Relaxed structures: I-42d ZnSiAs2(110) on F-43m LiZnP(110)

1 cell of ZnSiAs2(110) on 2 of LiZnP(110), with [1-1-1] along [1-1-2]; the film is strained by +4.4% and +1.8% in the plane and −1.6% along its normal. The learned potential PET-MAD placed the film on the substrate, for up to three pairs of terminations. DFT then relaxed up to 6 Å on each side of the interface, with the rest of the substrate held and the rest of the film rigid, and the same atoms of each slab alone.

The interface (24 As, 22 Li, 22 P, 12 Si and 34 Zn atoms), relaxed in r2SCAN+rVV10:
114
Lattice="4.023 5.6894 0 -4.023 5.6894 0 0 0 57.6" pbc="T T F"
Li 0.002 5.625 6.835
Li 0.002 11.315 6.835
P -2.01 7.103 7.026
P 2.013 7.103 7.026
Zn 0 2.505 7.468
Zn 0 8.194 7.468
P 0.001 4.304 9.021
Zn -2.01 5.736 9.022
Zn 2.013 5.736 9.022
P 0.001 9.994 9.021
Li -2.011 2.892 9.124
Li 2.012 2.892 9.124
Zn 0 2.832 11.072
Li 0.002 5.682 11.062
P -2.011 7.106 11.078
P 2.012 7.106 11.078
Zn 0 8.521 11.072
Li 0.002 11.372 11.062
Li -2.012 2.845 13.067
Li 2.012 2.845 13.067
P 0 4.267 13.067
Zn -2.012 5.689 13.067
Zn 2.012 5.689 13.067
P 0 9.957 13.067
Li 0 0 15.078
Zn 0 2.845 15.078
Li 0 5.689 15.078
P -2.012 7.112 15.078
P 2.012 7.112 15.078
Zn 0 8.534 15.078
Li -2.012 2.845 17.09
Li 2.012 2.845 17.09
P 0 4.267 17.09
Zn -2.012 5.689 17.09
Zn 2.012 5.689 17.09
P 0 9.957 17.09
Li 0 0 19.101
Zn 0 2.845 19.101
Li 0 5.689 19.101
P -2.012 7.112 19.101
P 2.012 7.112 19.101
Zn 0 8.534 19.101
Li -2.012 2.845 21.113
Li 2.012 2.845 21.113
P 0 4.267 21.113
Zn -2.012 5.689 21.113
Zn 2.012 5.689 21.113
P 0 9.957 21.113
Zn -0.001 2.844 23.108
Li -4.021 5.689 23.123
Li -0.003 5.692 23.111
P -2.013 7.112 23.1
P 2.012 7.106 23.145
Zn 0.001 8.531 23.116
Li -2.008 2.854 25.146
Li 2.007 2.852 25.094
P -0.011 4.258 25.099
Zn -2.007 5.718 25.115
P 0.008 9.945 25.129
Zn 2.004 5.67 25.159
Li 0.057 0.083 27.015
Li -0.058 5.749 27.016
P -2.017 7.161 27.095
Zn 0.078 2.898 27.162
P 2.018 7.129 27.229
Zn -0.076 8.569 27.184
As 0.043 4.398 29.108
Si 1.93 5.81 29.115
Zn -1.949 5.867 29.114
As -0.06 10.12 29.171
As 1.965 7.302 30.984
Zn -0.012 3.006 31.088
As -1.978 7.308 31.097
Si -0.001 8.674 31.064
As 0.044 10.151 32.936
As -0.061 4.462 33.048
Si -2.016 5.857 32.987
Zn 1.998 5.859 32.982
Si -0.009 3.011 34.93
As -2.07 7.295 34.887
Zn -0.015 8.707 34.925
As 2.046 7.307 34.98
As 0.038 4.462 36.827
Zn -2.023 5.86 36.881
Si 2.007 5.855 36.876
As -0.057 10.141 36.92
Zn -0.015 3.018 38.817
As 1.953 7.295 38.778
Si -0.009 8.7 38.822
As -1.977 7.307 38.871
As 0.038 10.152 40.718
As -0.057 4.451 40.811
Si -2.016 5.855 40.768
Zn 1.999 5.86 40.773
Si -0.009 3.011 42.714
As -2.07 7.295 42.67
Zn -0.015 8.707 42.709
As 2.046 7.307 42.763
As 0.038 4.462 44.61
Zn -2.023 5.86 44.664
Si 2.007 5.855 44.66
As -0.057 10.141 44.703
Zn 0.008 3.018 46.599
As -1.976 7.278 46.638
As 1.956 7.305 46.572
Si -0.024 8.695 46.596
As 0.02 10.167 48.484
As -0.018 4.486 48.623
Si -2.014 5.838 48.567
Zn 2.032 5.935 48.635
Si -0.134 2.586 49.994
Zn 0.064 8.327 50.056
As -2.134 7.168 50.531
As 2.078 7.189 50.793

The strained slab of I-42d ZnSiAs2(110) alone (24 As, 12 Si and 12 Zn atoms), relaxed in r2SCAN+rVV10:
48
Lattice="4.023 5.6894 0 -4.023 5.6894 0 0 0 35.84" pbc="T T F"
As 0.078 4.327 6.911
As -0.129 10.005 7.207
Zn -1.945 5.435 7.675
Si 1.866 5.428 7.753
Zn 0.039 3.079 9.079
As 1.993 7.338 9.086
As -1.981 7.301 9.232
Si -0.01 8.675 9.158
As -0.066 4.45 11.148
Si -2.033 5.845 11.125
Zn 2.025 5.841 11.114
As 0.046 10.116 11.073
As -2.07 7.286 13.011
Zn -0.015 8.698 13.05
Si -0.009 3.001 13.055
As 2.047 7.297 13.104
As 0.038 4.452 14.951
Si 2.007 5.845 15.001
Zn -2.023 5.851 15.006
As -0.057 10.131 15.044
Zn -0.015 3.008 16.942
As 1.953 7.286 16.903
Si -0.008 8.69 16.947
As -1.976 7.297 16.996
As 0.038 10.142 18.843
As -0.057 4.441 18.936
Si -2.016 5.845 18.893
Zn 2 5.851 18.898
Si -0.009 3.001 20.838
As -2.07 7.286 20.795
Zn -0.015 8.698 20.834
As 2.047 7.297 20.888
As 0.038 4.452 22.735
Si 2.007 5.845 22.784
Zn -2.023 5.851 22.789
As -0.057 10.131 22.828
Zn 0.008 3.008 24.724
As 1.956 7.295 24.697
Si -0.024 8.686 24.721
As -1.976 7.268 24.762
As 0.02 10.157 26.609
As -0.018 4.476 26.748
Si -2.014 5.829 26.692
Zn 2.032 5.925 26.76
Si -0.134 2.576 28.119
Zn 0.064 8.317 28.18
As -2.134 7.159 28.656
As 2.079 7.18 28.918
